Hexagonal Sc2CrSiN4 from first principles

This crystal was derived from Sc2CuSiN4 (P-6m2; itself a randomly generated crystal) by replacing Cu by Cr.

How was it computed?
PBE: plane-wave DFT (Quantum ESPRESSO), gave the structure

Computing times, on virtual CPUs of a shared server
Method | k-points | One run
PBE (Quantum ESPRESSO) | 13×13×4 | 2.1 min on 8 CPUs
One run is the wall time to compute the 8-atom cell from scratch, at fixed geometry with those k-points, plus any analysis of its bands, orbitals and charges, which differs between methods.

The cell's proportions changed by 28% as it relaxed. A machine-learned potential finds that this structure, once disturbed, distorts and gains at least 228 meV per atom. The density of states is a broadened average over interpolated bands, and can be 20% or more from the value at the Fermi level itself. The spins were started parallel, and another order may lie lower.

What does the calculation predict?
Property | PBE
Formation energy (eV/atom) | −0.774
Spin moment per atom (μB) | 0.41
Volume per atom (Å³) | 11.44
Density of states at E_F (states/eV per atom) | 0.35

It has no band gap in PBE, and the states at the Fermi level are mainly Cr d and Sc d. The machine-learned potential SevenNet-l3i5 has no result, as it relaxes the crystal to another structure.

Where are the atoms?
data_Sc2CrSiN4
_symmetry_space_group_name_H-M 'P-6m2'
_symmetry_Int_Tables_number 187
_cell_length_a 3.646
_cell_length_b 3.646
_cell_length_c 7.95
_cell_angle_alpha 90
_cell_angle_beta 90
_cell_angle_gamma 120
loop_
_atom_site_label
_atom_site_fract_x
_atom_site_fract_y
_atom_site_fract_z
N1 0 0 0
N2 0.6667 0.3333 0.233
N3 0.3333 0.6667 0.5
Si1 0.6667 0.3333 0
Sc1 0.3333 0.6667 0.2395
Cr1 0.6667 0.3333 0.5